Relaxed structures: Im-3m Ra(110) on Pm-3m ScPt(110)

3 cells of Ra(110) on 4 of ScPt(110), with [1-1-1] along [1-10]; the film is strained by +3.1% and +3.1% in the plane and −0.8% along its normal. The learned potential PET-MAD placed the film on the substrate, for up to three pairs of terminations. DFT then relaxed up to 6 Å on each side of the interface, with the rest of the substrate held and the rest of the film rigid, and the same atoms of each slab alone.

The interface (Pt20Ra12Sc20), relaxed in r2SCAN+rVV10:
52
Lattice="0 4.6415 0 -13.1283 0 0 0 0 38.4" pbc="T T F"
Sc -13.125 4.632 7.568
Sc -9.843 4.632 7.568
Sc -6.561 4.632 7.568
Sc -3.279 4.632 7.568
Pt -11.487 2.309 7.825
Pt -8.205 2.309 7.825
Pt -4.923 2.309 7.825
Pt -1.641 2.309 7.825
Sc -9.847 2.311 9.914
Sc -6.564 2.311 9.914
Sc -3.282 2.311 9.914
Sc 0 2.311 9.914
Pt -11.491 4.631 9.869
Pt -8.209 4.631 9.869
Pt -4.927 4.631 9.869
Pt -1.645 4.631 9.869
Sc -9.846 0 12.203
Sc -6.564 0 12.203
Sc -3.282 0 12.203
Sc 0 0 12.203
Pt -11.487 2.321 12.203
Pt -8.205 2.321 12.203
Pt -4.923 2.321 12.203
Pt -1.641 2.321 12.203
Pt -11.482 0.015 14.52
Pt -8.225 0.02 14.51
Pt -4.936 0.021 14.491
Pt -1.618 0.015 14.495
Sc -9.844 2.336 14.483
Sc -6.561 2.342 14.477
Sc -3.29 2.331 14.469
Sc -0.002 2.332 14.478
Pt -11.492 2.337 16.613
Pt -1.657 2.328 16.637
Pt -8.192 2.356 16.632
Sc -3.302 0.004 16.714
Pt -4.926 2.346 16.709
Sc -9.829 0.023 16.847
Sc -6.538 0.044 16.757
Sc -0.035 0.012 16.822
Ra -2.966 2.258 19.612
Ra -11.675 2.287 19.721
Ra -7.252 2.508 19.688
Ra -5.053 0.022 23.368
Ra -9.439 0.955 23.39
Ra -0.659 3.661 23.412
Ra -11.623 0.013 27.058
Ra -2.871 1.56 27.058
Ra -7.247 3.107 27.058
Ra -5.039 0.031 30.951
Ra -9.415 1.578 30.951
Ra -0.663 3.125 30.951

The strained slab of Im-3m Ra(110) alone (Ra12), relaxed in r2SCAN+rVV10:
12
Lattice="0 4.6415 0 -13.1283 0 0 0 0 25.6" pbc="T T F"
Ra -12.204 0.832 7.139
Ra -3.452 2.379 7.139
Ra -7.828 3.927 7.139
Ra -5.377 0.439 10.845
Ra -9.753 1.986 10.845
Ra -1.001 3.533 10.845
Ra -11.666 0.04 14.568
Ra -2.914 1.587 14.568
Ra -7.29 3.135 14.568
Ra -5.082 0.058 18.461
Ra -9.458 1.605 18.461
Ra -0.706 3.153 18.461
